Relaxed point defects in RuMg8Tl3F27N6H24 (R-3)

Each is one defect in a periodic cell, named by the atoms that it adds and removes. Nearby atoms may have rearranged, and its site needn't be the most stable one. Unless it was free, the lattice is the bulk crystal's, which may come from another functional.

N in place of one Tl atom (F27H24Mg8N7RuTl2, charge -4), loosely relaxed in r2SCAN:
69
Lattice="-4.9947 2.8837 7.0334 -4.9947 -2.8837 -7.0334 0 -5.7674 7.0334" pbc="T T T"
H -4.591 -2.516 -4.566
H -5.884 -2.927 -3.759
N -4.876 -2.943 -3.703
H -6.477 -0.995 -1.534
H -2.622 -2.664 -1.363
H -5.828 -5.345 -1.344
F -4.324 -4.411 -1.324
F -6.691 -2.875 -1.185
F -4.103 -1.542 -1.147
Mg -5.064 -2.964 -0.111
H -3.678 -6.335 0.106
H -2.731 -0.204 0.409
H -3.314 -4.877 0.902
F -5.912 -7.196 1.036
N -3.324 -5.902 0.984
H -8.344 -2.025 0.993
F -0.876 -1.807 1.003
F -8.104 0.005 1.001
F -5.871 -4.405 1.102
F -3.413 -3.187 1.063
F -5.814 -1.504 1.127
H -4.156 -0.591 1.064
N -3.212 -0.31 1.292
H -7.563 -3.291 1.64
N -8.425 -2.756 1.692
H -3.271 0.61 1.706
H -3.915 -6.151 1.782
Mg -6.634 -5.912 2.322
Mg -1.881 -2.888 2.306
Mg -6.529 0.017 2.29
F -4.94 -5.762 3.364
F -7.36 -4.565 3.516
F -2.613 -4.429 3.51
F -2.532 1.405 3.531
F -0.384 -3.087 3.555
Tl -5.159 -2.971 3.576
F -7.185 -1.273 3.563
F -4.953 -0.004 3.564
Mg -9.008 -1.771 3.66
F -2.631 -1.681 3.681
Mg -3.393 -5.989 4.578
Mg -3.253 -0.1 4.642
H -7.012 -5.252 4.97
H -1.933 -3.536 5.032
H -6.085 0.074 5.028
F -1.74 -5.917 5.754
N -6.595 -5.778 5.763
F -4.178 -4.448 5.807
N -6.677 -0.158 5.83
F -4.097 1.267 5.813
F -9.178 -4.382 5.888
N -1.7 -2.987 5.864
F -6.433 -2.862 5.949
F -4.06 -1.518 5.935
H -6.708 -1.193 5.909
H -5.679 -5.36 5.975
H -2.471 -2.336 6.046
H -7.205 -5.726 6.59
H -1.544 -3.598 6.676
H -6.289 0.266 6.691
Ru -5.002 2.739 6.985
Mg -4.889 -2.934 7.092
F -5.769 -4.345 8.188
H -7.366 -3.353 8.184
F -3.304 -2.95 8.234
F -5.857 -1.577 8.277
H -4.172 -0.484 8.398
F -7.321 -4.287 10.427
Tl -4.876 -2.805 10.659

N in place of one Tl atom (F27H24Mg8N7RuTl2, charge -1, atomic moments summing to 1 μB), relaxed in r2SCAN:
69
Lattice="-4.9947 2.8837 7.0334 -4.9947 -2.8837 -7.0334 0 -5.7674 7.0334" pbc="T T T"
Ru -4.968 -2.853 -6.6
N -4.771 -2.616 -5.049
H -6.297 -0.945 -1.647
H -5.977 -5.037 -1.526
H -2.636 -2.603 -1.492
F -4.1 -1.508 -1.174
F -4.234 -4.366 -1.144
F -6.649 -2.82 -1.135
Mg -4.986 -2.898 -0.011
H -2.731 -0.081 0.343
H -3.749 -6.176 0.359
H -8.539 -2.338 0.368
F -7.701 -0.321 0.937
F -6.289 -6.829 0.958
F -1.053 -1.756 1.047
H -3.23 -4.774 1.117
H -7.509 -3.436 1.102
H -4.17 -0.484 1.129
N -3.341 -5.797 1.221
F -5.963 -4.203 1.239
F -3.348 -3.09 1.217
N -8.377 -2.893 1.215
N -3.278 0.034 1.204
F -5.51 -1.445 1.287
H -3.961 -5.958 2.027
H -8.251 -2.265 2.017
H -2.767 -0.351 2.007
Mg -6.762 -5.683 2.421
Mg -1.697 -2.956 2.427
Mg -6.534 -0.025 2.419
F -4.98 -5.763 3.448
F -7.52 -7.161 3.548
Tl -4.985 -2.887 3.539
F -0.028 -2.921 3.547
F -7.469 -1.481 3.492
F -2.521 -1.424 3.48
F -7.443 1.417 3.511
F -2.506 -4.373 3.604
F -7.543 -4.299 3.633
F -4.954 0.021 3.632
Mg -3.345 -5.872 4.684
Mg -8.391 -2.808 4.697
Mg -3.236 0.036 4.712
H -1.903 -3.474 5.04
H -7.067 -5.264 5.081
H -6.025 0.11 5.085
N -6.494 -5.78 5.751
N -1.756 -2.769 5.765
N -6.715 -0.089 5.814
F -1.679 -5.811 5.935
H -5.617 -5.266 5.893
F -4.175 -4.357 5.91
F -6.703 -2.842 5.915
H -2.622 -2.227 5.869
F -4.141 -1.432 5.907
H -6.768 -1.106 5.943
F -9.18 -4.31 6.023
F -4.155 1.448 5.958
H -6.996 -5.883 6.664
H -1.547 -3.24 6.671
H -6.428 0.36 6.699
Mg -5.024 -2.877 7.086
F -5.808 -4.278 8.291
F -3.491 -2.813 8.346
F -5.839 -1.49 8.287
H -3.442 -4.734 8.381
H -7.423 -3.356 8.412
H -4.178 -0.636 8.403
Tl -5.013 -2.9 10.675

Mg in place of one F atom (F26H24Mg9N6RuTl3, charge +1), loosely relaxed in r2SCAN:
69
Lattice="-4.9947 2.8837 7.0334 -4.9947 -2.8837 -7.0334 0 -5.7674 7.0334" pbc="T T T"
Tl -4.739 -2.607 -4.064
F -7.427 -1.462 -3.51
Mg -5.736 -4.504 -2.412
H -6.376 -0.969 -1.566
H -2.595 -2.494 -1.361
F -6.539 -3.067 -1.323
F -4.239 -4.314 -1.175
F -4.153 -1.527 -1.245
H -6.172 -5.744 -0.418
Mg -4.95 -2.842 0.048
H -3.699 -6.234 0.342
H -8.487 -2.279 0.368
H -2.745 -0.164 0.365
H -3.143 -4.755 0.908
H -7.464 -3.456 1.025
F -5.913 -7.075 1.094
N -3.285 -5.74 1.145
F -5.907 -4.292 1.112
F -0.891 -1.555 1.085
F -5.72 -1.39 1.14
H -4.224 -0.49 1.1
F -8.115 0 1.059
N -8.3 -2.878 1.182
F -3.313 -2.949 1.153
N -3.317 -0.017 1.207
H -3.911 -5.775 1.957
H -8.141 -2.298 2.014
H -2.83 -0.408 2.015
Mg -1.682 -2.992 2.266
Mg -6.526 0.047 2.335
Mg -6.71 -5.74 2.357
F -4.978 -5.721 3.436
Tl -4.983 -2.888 3.515
F -7.41 -1.413 3.451
F -4.963 0.013 3.546
F -7.431 -4.32 3.558
F -2.554 -4.33 3.556
F -2.451 -1.42 3.58
Mg -3.374 -5.82 4.656
Mg -8.175 -2.848 4.672
Mg -3.355 0.063 4.653
H -6.066 0.238 4.998
H -7.088 -5.297 5.067
H -1.742 -3.533 5.121
N -6.592 -5.799 5.808
N -6.641 0.028 5.82
F -1.795 -5.803 5.9
F -4.251 -4.409 5.901
F -9.052 -4.187 5.913
F -6.614 -2.773 5.867
H -2.691 -2.34 5.947
F -4.055 -1.468 5.872
F -4.024 1.376 5.914
H -5.712 -5.304 6.006
N -1.987 -3.108 6.036
H -6.657 -0.99 5.95
H -2.467 -3.843 6.551
H -7.173 -5.848 6.657
H -6.247 0.484 6.654
Ru -9.971 -5.75 7.016
Mg -5.015 -2.885 7.062
F -5.832 -4.26 8.23
F -5.771 -1.445 8.193
F -3.387 -2.93 8.269
H -3.468 -4.78 8.399
H -7.38 -3.3 8.398
H -4.125 -0.593 8.361
F -7.458 -4.316 10.52
Tl -4.985 -2.66 10.66

Mg in place of one F atom (F26H24Mg9N6RuTl3, charge +3), loosely relaxed in r2SCAN:
69
Lattice="-4.9947 2.8837 7.0334 -4.9947 -2.8837 -7.0334 0 -5.7674 7.0334" pbc="T T T"
Tl -5.5 -2.859 -4.05
F -2.58 -1.626 -3.44
Mg -3.411 -2.963 -2.373
H -5.903 -5.186 -1.386
F -4.154 -4.385 -1.361
F -6.62 -2.905 -1.295
F -4.145 -1.63 -1.285
H -6.506 -1.076 -1.331
H -1.99 -2.181 -0.803
Mg -5.199 -2.906 0.053
H -2.777 -0.138 0.312
H -3.879 -6.403 0.442
H -8.44 -2.325 0.356
H -4.359 -0.358 0.827
H -3.423 -4.859 0.896
F -3.46 -3.05 0.943
F -5.996 -7.169 1.088
F -5.968 -4.33 1.142
H -7.527 -3.526 1.108
F -5.837 -1.418 1.14
F -8.252 -0.011 1.134
N -3.435 -0.006 1.09
N -3.416 -5.847 1.168
N -8.34 -2.902 1.201
F -0.928 -1.621 1.166
H -3.133 -0.526 1.919
H -3.946 -5.939 2.044
H -8.184 -2.286 2.001
Mg -1.974 -3.024 2.127
Mg -6.583 0.024 2.219
Mg -6.744 -5.723 2.326
F -5.022 -5.839 3.442
F -2.543 -1.518 3.357
F -2.527 -4.338 3.503
Tl -5.013 -2.914 3.531
F -2.519 1.37 3.455
F -7.539 -4.338 3.568
F -7.57 -1.456 3.612
F -5.07 -0.021 3.569
Mg -3.434 -5.704 4.663
Mg -3.313 -0.077 4.663
Mg -8.084 -3.04 4.875
H -7.179 -5.504 5.004
H -1.879 -3.514 4.987
H -5.959 0.058 4.978
F -1.837 -5.915 5.847
N -6.692 -5.843 5.837
F -9.196 -4.269 5.834
N -1.711 -2.916 5.803
H -5.814 -5.315 5.947
F -4.286 -4.392 5.856
F -4.076 -1.509 5.865
N -6.337 -0.043 5.945
F -4.052 1.32 5.893
F -6.602 -2.741 5.998
H -2.553 -2.34 5.952
H -6.63 -1.019 6.139
H -5.528 0.123 6.549
H -1.525 -3.493 6.635
H -7.292 -5.734 6.665
Ru -5.037 2.823 6.997
Mg -4.944 -2.905 7.084
H -3.482 -4.769 8.338
F -5.883 -4.242 8.251
H -7.446 -3.304 8.307
F -3.393 -2.947 8.276
F -5.757 -1.425 8.311
H -4.197 -0.583 8.361
Tl -5.019 -2.938 10.602

Mg in place of one F atom (F26H24Mg9N6RuTl3, charge -1), loosely relaxed in r2SCAN:
69
Lattice="-4.9947 2.8837 7.0334 -4.9947 -2.8837 -7.0334 0 -5.7674 7.0334" pbc="T T T"
Tl -4.998 -3.176 -3.698
H -2.679 -2.555 -1.748
H -6.545 -0.995 -1.468
H -5.71 -5.143 -1.15
F -4.18 -4.206 -1.218
F -6.636 -2.893 -1.19
F -4.265 -1.436 -1.22
H -1.668 -2.242 -0.461
Mg -5.017 -2.836 -0.071
H -3.59 -6.247 0.254
H -8.421 -2.843 0.328
Ru -9.854 -0.498 0.619
F -1.629 -1.58 0.874
H -4.234 -0.458 1.038
F -7.873 0.243 1.033
F -5.898 -4.4 1.138
F -5.916 -7.237 1.183
N -3.363 -5.82 1.181
H -3.498 -4.803 1.153
F -3.533 -3.095 1.181
N -7.937 -2.748 1.237
H -7.363 -1.903 1.177
F -5.693 -1.316 1.152
N -3.44 0.174 1.196
H -7.284 -3.527 1.4
H -3.976 -6.211 1.895
H -2.835 -0.237 1.902
H -8.666 -2.583 1.991
Mg -6.66 -5.891 2.349
Mg -1.879 -2.907 2.27
Mg -6.508 0.231 2.423
F -7.583 -4.375 3.432
F -2.567 -1.445 3.427
F -2.522 -7.121 3.525
F -5.094 -5.747 3.451
F -2.674 -4.278 3.476
Tl -5.014 -2.882 3.478
F -7.364 -1.275 3.462
F -2.559 1.424 3.55
F -4.95 0.034 3.619
Mg -3.547 -5.774 4.594
Mg -8.206 -2.605 4.636
Mg -3.26 -0.101 4.686
H -7.237 -5.351 4.996
H -1.498 -3.406 4.966
H -6.026 0.174 5.054
N -6.792 0.058 5.72
N -6.722 -5.776 5.766
F -4.486 -4.348 5.806
F -6.594 -2.634 5.806
F -3.931 -1.699 5.804
F -2.259 -5.471 5.913
H -5.819 -5.28 5.852
F -8.841 -3.872 5.851
N -1.491 -2.93 5.876
H -2.395 -2.446 5.986
H -6.816 -0.931 5.984
F -4.147 0.762 6.213
H -1.339 -3.618 6.629
H -7.251 -5.665 6.654
Mg -5.025 -2.862 6.936
H -2.907 -5.493 7.338
F -5.764 -1.424 8.178
F -5.723 -4.085 8.335
F -3.452 -2.726 8.358
H -7.393 -3.164 8.458
H -3.8 -4.705 8.566
Mg -4.49 -1.676 9.688
Tl -5.055 -2.914 12.07

Mg in place of one F atom (F26H24Mg9N6RuTl3, charge +2, atomic moments summing to 0.3 μB), loosely relaxed in r2SCAN:
69
Lattice="-4.9947 2.8837 7.0334 -4.9947 -2.8837 -7.0334 0 -5.7674 7.0334" pbc="T T T"
Tl -4.75 -2.567 -4.025
F -7.442 -1.464 -3.51
Mg -5.772 -4.427 -2.38
H -6.386 -0.966 -1.529
F -6.564 -3.039 -1.308
H -2.6 -2.49 -1.334
F -4.164 -1.538 -1.26
F -4.254 -4.352 -1.241
H -6.13 -5.773 -0.429
Mg -4.983 -2.823 0.046
H -3.725 -6.263 0.346
H -8.482 -2.268 0.376
H -2.755 -0.169 0.351
H -3.166 -4.77 0.854
H -7.468 -3.459 1.022
F -5.876 -7.079 1.13
N -3.289 -5.749 1.122
F -5.905 -4.295 1.095
F -3.348 -2.961 1.102
F -0.866 -1.553 1.14
H -4.227 -0.486 1.106
F -8.145 0.034 1.082
N -8.298 -2.873 1.186
F -5.741 -1.387 1.154
N -3.317 -0.016 1.198
H -3.898 -5.765 1.948
H -8.119 -2.296 2.017
H -2.816 -0.394 2.002
Mg -1.769 -2.994 2.19
Mg -6.546 0.031 2.332
Mg -6.712 -5.722 2.355
F -4.957 -5.749 3.419
Tl -4.986 -2.893 3.519
F -7.467 -1.437 3.471
F -7.458 -4.308 3.566
F -2.471 -4.291 3.567
F -2.387 -1.474 3.56
F -4.978 0.017 3.552
Mg -3.368 -5.808 4.669
Mg -8.095 -2.858 4.74
Mg -3.369 0.06 4.664
H -6.083 0.227 4.996
H -7.095 -5.307 5.062
H -1.754 -3.563 5.108
N -6.599 -5.787 5.819
N -6.64 0.039 5.835
F -1.79 -5.809 5.897
F -4.232 -4.402 5.897
F -9.125 -4.171 5.851
F -6.58 -2.769 5.913
H -2.661 -2.339 5.948
F -4.024 -1.477 5.86
F -4.049 1.383 5.905
H -5.717 -5.29 6.006
N -1.951 -3.11 6.02
H -6.643 -0.974 5.995
H -2.447 -3.841 6.535
H -6.224 0.518 6.643
H -7.181 -5.813 6.667
Ru -9.977 -5.747 7.018
Mg -4.984 -2.883 7.08
F -5.738 -1.43 8.238
F -5.824 -4.25 8.261
F -3.37 -2.938 8.269
H -3.462 -4.778 8.382
H -7.375 -3.3 8.363
H -4.127 -0.587 8.356
F -7.49 -4.317 10.506
Tl -4.982 -2.817 10.622

Mg in place of one N atom (F27H24Mg9N5RuTl3, charge +1), loosely relaxed in r2SCAN:
69
Lattice="-4.9947 2.8837 7.0334 -4.9947 -2.8837 -7.0334 0 -5.7674 7.0334" pbc="T T T"
Tl -4.99 -2.876 -3.605
F -5.017 -5.714 -3.484
H -6.089 -5.114 -1.424
H -6.559 -0.989 -1.363
H -2.576 -2.44 -1.321
F -6.602 -2.87 -1.186
F -4.127 -1.507 -1.229
F -4.175 -4.435 -1.006
Mg -4.982 -2.753 0.014
H -8.535 -2.324 0.329
H -2.746 -0.18 0.343
Mg -4.466 -5.734 0.408
H -7.555 -3.538 0.922
F -5.758 -7.002 1.135
F -5.789 -4.425 1.071
N -8.325 -2.909 1.149
H -4.253 -0.412 1.058
F -3.346 -2.895 1.175
F -0.838 -1.566 1.151
F -5.788 -1.397 1.184
F -8.228 -0.018 1.152
N -3.314 -0.019 1.184
H -3.603 -4.698 1.841
H -8.06 -2.311 1.94
H -2.887 -0.47 2
H -3.546 -5.395 2.11
Mg -1.676 -2.931 2.352
Mg -6.617 0.055 2.364
Mg -6.776 -5.764 2.489
F -2.54 -7.146 3.447
F -7.522 -1.413 3.453
F -2.513 -1.434 3.479
F -2.515 1.403 3.529
F -5.109 -5.786 3.573
F -7.533 -4.316 3.562
Tl -5.002 -2.834 3.557
F -5.027 -0.011 3.61
F -2.45 -4.281 3.658
Mg -8.319 -2.826 4.571
Mg -3.413 -5.783 4.668
Mg -3.301 -0.017 4.68
H -1.973 -3.498 4.969
H -7.132 -5.293 5.108
H -6.045 0.147 5.065
N -1.878 -2.862 5.779
F -6.645 -2.792 5.759
N -6.672 -5.762 5.893
F -1.792 -5.793 5.897
F -4.25 -4.364 5.88
F -9.222 -4.105 5.94
H -2.739 -2.294 5.855
F -4.136 -1.468 5.881
N -6.658 0.004 5.875
F -4.094 1.343 5.904
H -5.75 -5.326 6.03
H -6.761 -1.006 6.022
H -1.794 -3.414 6.633
H -7.244 -5.687 6.745
H -6.242 0.435 6.709
Ru -4.999 2.84 7.02
Mg -5 -2.902 7.088
H -7.565 -3.407 7.247
H -7.627 -3.573 7.986
F -3.294 -2.921 8.233
F -5.671 -4.353 8.289
F -5.775 -1.471 8.27
H -3.41 -4.778 8.374
H -4.166 -0.579 8.408
Tl -5.075 -2.905 10.611

Mg in place of one N atom (F27H24Mg9N5RuTl3, charge -1), loosely relaxed in r2SCAN:
69
Lattice="-4.9947 2.8837 7.0334 -4.9947 -2.8837 -7.0334 0 -5.7674 7.0334" pbc="T T T"
Tl -4.958 -2.786 -3.763
H -6.017 -5.115 -1.465
H -6.508 -0.922 -1.483
H -2.578 -2.427 -1.326
F -4.199 -1.467 -1.35
F -6.65 -2.839 -1.162
F -4.252 -4.401 -0.998
Mg -4.99 -2.744 -0.04
H -2.766 -0.051 0.29
H -8.447 -2.29 0.37
Mg -4.243 -5.695 0.801
F -6.013 -7.002 0.99
H -7.497 -3.52 0.967
H -4.233 -0.35 1.039
F -3.425 -2.485 1.079
F -0.851 -1.589 1.109
F -5.814 -1.346 1.143
F -8.208 -0.201 1.13
F -5.775 -4.39 1.158
N -8.275 -2.897 1.178
N -3.308 0.069 1.157
H -2.879 -4.68 1.316
H -2.856 -0.423 1.934
H -8.044 -2.316 1.989
Mg -1.857 -3.073 2.201
H -4.103 -6.733 2.32
Mg -6.6 0.075 2.374
Mg -6.788 -5.707 2.478
F -2.558 -1.446 3.449
F -0.065 -2.908 3.55
Tl -5.002 -2.822 3.526
F -7.532 -1.405 3.481
F -2.521 1.446 3.536
F -7.632 -4.275 3.593
F -4.989 -0.019 3.609
F -2.524 -4.281 3.683
F -7.277 1.397 3.676
F -5.318 -5.483 3.755
Mg -3.479 -5.826 4.454
Mg -8.399 -2.776 4.654
Mg -3.284 -0.021 4.665
H -2.004 -3.443 4.971
H -6.075 0.057 5.095
H -7.183 -5.22 5.174
F -6.636 -2.759 5.752
N -1.828 -2.822 5.774
N -6.682 -5.744 5.897
F -1.81 -5.744 5.9
F -4.27 -4.33 5.913
H -2.662 -2.238 5.909
F -4.12 -1.438 5.872
N -6.687 -0.015 5.914
F -4.099 1.365 5.907
H -5.778 -5.269 6.045
F -9.254 -4.047 6.027
H -6.844 -1.007 6.13
H -1.671 -3.388 6.613
H -6.254 0.456 6.72
H -7.233 -5.816 6.762
Ru -0.038 -5.761 7.04
Mg -5.002 -2.876 7.064
H -7.705 -4.072 7.441
H -7.42 -3.474 7.788
F -5.551 -1.394 8.249
F -3.314 -2.854 8.252
H -3.412 -4.701 8.383
F -5.612 -4.309 8.352
H -4.135 -0.569 8.387
Tl -5.087 -2.841 10.65

Mg in place of one N atom (F27H24Mg9N5RuTl3, charge -2, atomic moments summing to 1 μB), loosely relaxed in r2SCAN:
69
Lattice="-4.9947 2.8837 7.0334 -4.9947 -2.8837 -7.0334 0 -5.7674 7.0334" pbc="T T T"
Tl -5.007 -2.826 -3.962
F -5.025 -5.799 -3.408
F -4.168 -1.459 -1.506
H -6.613 -0.956 -1.475
H -6.07 -5.121 -1.442
H -2.458 -2.403 -1.442
F -6.545 -2.914 -1.294
F -4.162 -4.37 -0.925
Mg -4.927 -2.716 -0.146
Ru -9.959 -0.026 0.079
H -2.751 -0.004 0.229
H -8.574 -2.391 0.278
Mg -4.414 -5.649 0.922
F -3.268 -2.511 0.876
F -5.932 -4.217 1.044
H -7.469 -3.429 1.001
H -4.232 -0.358 0.97
F -0.778 -1.77 1.102
F -5.729 -1.397 1.089
F -8.036 -0.131 1.11
N -3.312 0.065 1.109
F -6.087 -6.694 1.161
N -8.336 -2.904 1.151
H -8.2 -2.248 1.923
H -2.855 -0.457 1.857
H -3.646 -4.414 2.016
Mg -1.83 -3.08 2.235
H -3.96 -6.771 2.372
Mg -6.521 0.021 2.352
Mg -7.012 -5.673 2.509
Tl -4.981 -2.948 3.399
F -2.55 -1.584 3.401
F -7.542 -1.394 3.477
F -4.913 -0.095 3.526
F -2.567 1.374 3.489
F -5.447 -5.545 3.648
F -7.684 -4.234 3.632
F -7.122 1.383 3.642
F -2.28 -4.428 3.748
Mg -3.544 -5.932 4.114
Mg -3.217 -0.165 4.604
Mg -8.389 -2.733 4.718
H -1.93 -3.573 5.043
H -5.932 0.043 5.065
H -7.164 -5.207 5.164
F -4.312 -4.331 5.811
N -1.827 -2.89 5.81
F -6.66 -2.783 5.754
F -4.111 -1.555 5.844
N -6.593 -0.014 5.843
F -3.943 1.084 5.844
N -6.677 -5.753 5.876
H -2.713 -2.371 5.898
F -1.815 -5.771 6.035
H -5.731 -5.345 5.958
H -6.779 -1.003 6.029
F -9.17 -3.919 6.264
H -1.645 -3.384 6.69
H -6.202 0.433 6.688
H -7.189 -5.732 6.772
Mg -5.066 -2.935 7.028
H -7.496 -3.427 7.788
H -7.451 -2.72 8.04
F -5.684 -4.409 8.209
F -5.785 -1.495 8.209
F -3.491 -2.833 8.277
H -3.443 -4.725 8.401
H -4.116 -0.654 8.403
Tl -5.027 -2.925 11.057

Mg in place of one Tl atom (F27H24Mg9N6RuTl2, charge +1), loosely relaxed in r2SCAN:
69
Lattice="-4.9947 2.8837 7.0334 -4.9947 -2.8837 -7.0334 0 -5.7674 7.0334" pbc="T T T"
F -4.986 -5.546 -3.484
F -2.815 -1.633 -3.511
Mg -4.167 -2.943 -2.881
H -5.904 -5.183 -1.414
F -4.178 -4.18 -1.359
F -6.466 -2.863 -1.387
F -4.177 -1.624 -1.385
H -6.552 -1.013 -1.358
H -2.413 -2.353 -1.127
Mg -5.047 -2.893 0.067
H -3.787 -6.185 0.32
H -8.487 -2.354 0.273
H -2.725 -0.143 0.298
H -4.221 -0.437 1.028
F -5.912 -7.149 1.12
H -3.29 -4.737 1.055
F -5.925 -4.303 1.133
H -7.494 -3.458 1.102
F -3.345 -2.963 1.122
N -8.352 -2.892 1.142
F -5.783 -1.384 1.13
N -3.301 0.004 1.136
N -3.37 -5.759 1.156
F -0.831 -1.527 1.165
F -8.27 0.012 1.167
H -8.302 -2.243 1.927
H -2.833 -0.411 1.949
H -3.963 -5.964 1.968
Mg -6.697 -5.793 2.337
Mg -6.63 0.03 2.277
Mg -1.636 -2.881 2.365
F -2.532 -1.439 3.426
F -5.014 -5.847 3.462
F -7.512 -4.338 3.53
F -2.516 -4.311 3.538
Tl -4.979 -2.855 3.518
F -7.726 -1.284 3.514
F -5.076 0.018 3.553
Mg -3.415 -5.714 4.639
Mg -3.244 -0.029 4.621
Mg -8.306 -2.917 4.652
H -7.112 -5.36 5.001
H -1.856 -3.536 5.053
H -5.976 0.169 5.091
N -6.695 -5.777 5.839
F -1.825 -5.848 5.814
N -1.691 -2.912 5.849
F -6.685 -2.758 5.847
F -4.066 -1.487 5.842
F -4.284 -4.387 5.86
F -9.153 -4.19 5.856
N -6.528 0.015 5.944
F -4.03 1.333 5.862
H -5.796 -5.308 6.014
H -2.538 -2.346 6.001
H -6.695 -0.995 6.052
H -7.324 -5.658 6.643
H -1.463 -3.459 6.693
H -6.028 0.385 6.765
Mg -5.007 -2.869 7.037
Ru -5.011 2.868 7.013
F -5.906 -4.245 8.238
F -3.383 -2.95 8.225
H -3.41 -4.75 8.308
H -7.431 -3.282 8.32
F -5.756 -1.429 8.261
H -4.174 -0.62 8.303
F -2.529 -4.321 10.52
Tl -4.965 -2.914 10.614

Ru in place of one F atom (F26H24Mg8N6Ru2Tl3, charge +1), loosely relaxed in r2SCAN:
69
Lattice="-4.9947 2.8837 7.0334 -4.9947 -2.8837 -7.0334 0 -5.7674 7.0334" pbc="T T T"
Tl -5.033 -2.759 -3.704
F -4.992 -5.403 -3.132
H -2.588 -2.536 -1.977
H -5.987 -5.35 -1.625
H -6.581 -1.021 -1.407
F -6.628 -2.899 -1.241
F -4.275 -1.514 -1.234
Ru -2.574 -4.297 -0.086
Mg -5.221 -2.633 0.083
H -8.494 -2.333 0.296
H -2.802 -0.195 0.317
H -4.243 -6.205 0.431
N -3.525 -5.769 1.009
F -5.871 -4.263 1.035
H -7.421 -3.451 0.98
F -5.951 -7.16 1.091
F -3.484 -2.852 1.087
N -8.221 -2.835 1.15
H -4.309 -0.34 1.057
F -8.235 0.014 1.122
F -0.863 -1.543 1.219
F -5.856 -1.262 1.2
N -3.347 -0.01 1.167
H -3.966 -5.458 1.874
H -7.979 -2.164 1.883
H -2.926 -0.488 1.969
Mg -6.691 -5.791 2.298
Mg -6.651 0.091 2.379
Mg -1.508 -2.841 2.589
F -5.04 -5.728 3.443
F -7.489 -4.421 3.412
F -2.585 -7.171 3.452
Tl -4.949 -2.887 3.494
F -7.514 -1.467 3.475
F -2.535 -1.444 3.497
F -4.997 -0.065 3.531
F -2.49 1.401 3.503
F -2.527 -4.277 3.58
Mg -8.232 -3.054 4.449
Mg -3.435 -5.804 4.637
Mg -3.325 -0.046 4.669
H -7.181 -5.388 5.002
H -6.077 -0.29 5.087
H -2.146 -3.601 5.177
N -6.845 0.026 5.679
N -6.716 -5.792 5.816
F -4.283 -4.421 5.833
F -9.144 -4.248 5.763
F -6.69 -2.915 5.757
F -1.848 -5.794 5.885
H -5.806 -5.331 5.941
N -1.782 -2.929 5.862
F -4.151 -1.517 5.903
F -4.081 1.294 5.921
H -2.519 -2.251 6.08
H -6.521 0.86 6.173
H -7.298 -5.679 6.658
H -1.491 -3.432 6.707
Mg -4.899 -2.992 7.037
Ru -5.019 2.854 7.007
H -6.176 -0.891 7.299
H -6.726 -1.951 8.125
F -5.866 -4.232 8.226
F -3.313 -2.999 8.182
H -7.884 -3.643 8.285
H -3.352 -4.764 8.367
H -4.022 -0.532 8.501
F -5.255 -1.317 8.981
Tl -5.032 -3.08 10.748

Ru in place of one F atom (F26H24Mg8N6Ru2Tl3, charge +3), loosely relaxed in r2SCAN:
69
Lattice="-4.9947 2.8837 7.0334 -4.9947 -2.8837 -7.0334 0 -5.7674 7.0334" pbc="T T T"
Tl -5.078 -2.889 -3.747
F -2.561 -1.403 -3.419
H -5.728 -5.316 -1.49
F -4.031 -4.386 -1.36
H -2.565 -2.474 -1.379
H -6.605 -1.041 -1.352
F -6.646 -2.856 -1.245
F -4.215 -1.446 -1.162
Mg -4.928 -3.066 -0.395
H -8.686 -2.339 0.185
H -3.753 -6.155 0.333
H -2.484 0.011 0.429
H -4.081 -0.283 0.68
H -7.711 -3.5 0.921
H -3.368 -4.67 1.044
N -8.512 -2.877 1.045
F -0.933 -1.543 1.14
F -8.179 0.001 1.13
N -3.241 0.085 1.12
F -5.812 -7.048 1.158
N -3.365 -5.685 1.165
F -5.944 -3.944 1.176
F -3.699 -2.72 1.18
H -8.332 -2.237 1.822
H -3.015 -0.475 1.947
H -3.918 -5.91 1.999
Ru -5.509 -2.061 2.079
Mg -6.705 -5.76 2.405
Mg -6.768 0.328 2.407
Mg -1.627 -2.891 2.456
F -7.276 -1.557 3.17
F -5.027 -0.278 3.191
F -4.975 -5.682 3.524
F -9.93 -2.896 3.507
F -2.515 -1.463 3.478
F -2.502 1.408 3.487
F -7.42 -4.367 3.585
F -2.566 -4.275 3.636
Tl -4.761 -3.198 4.127
Mg -8.237 -2.916 4.599
Mg -3.271 -0.04 4.615
Mg -3.343 -5.857 4.744
H -7.076 -5.338 5.037
H -1.861 -3.571 5.166
H -5.981 0.279 5.158
F -6.539 -2.815 5.819
F -4.093 -1.536 5.828
F -4.174 1.326 5.768
N -6.698 -5.804 5.872
F -1.738 -5.757 5.867
F -4.202 -4.342 5.915
F -9.065 -4.229 5.885
N -1.575 -2.899 5.887
N -6.644 0.016 5.884
H -2.334 -2.23 6.045
H -6.692 -1.009 5.952
H -5.788 -5.397 6.089
H -7.34 -5.651 6.661
H -1.356 -3.411 6.754
H -6.321 0.433 6.773
Ru -9.973 -5.766 7.016
Mg -4.998 -2.801 7.212
F -5.865 -4.244 8.225
H -7.39 -3.11 8.319
F -3.325 -2.855 8.26
F -5.909 -1.408 8.275
H -4.356 -0.541 8.294
H -3.379 -4.699 8.409
Tl -4.944 -2.808 10.689
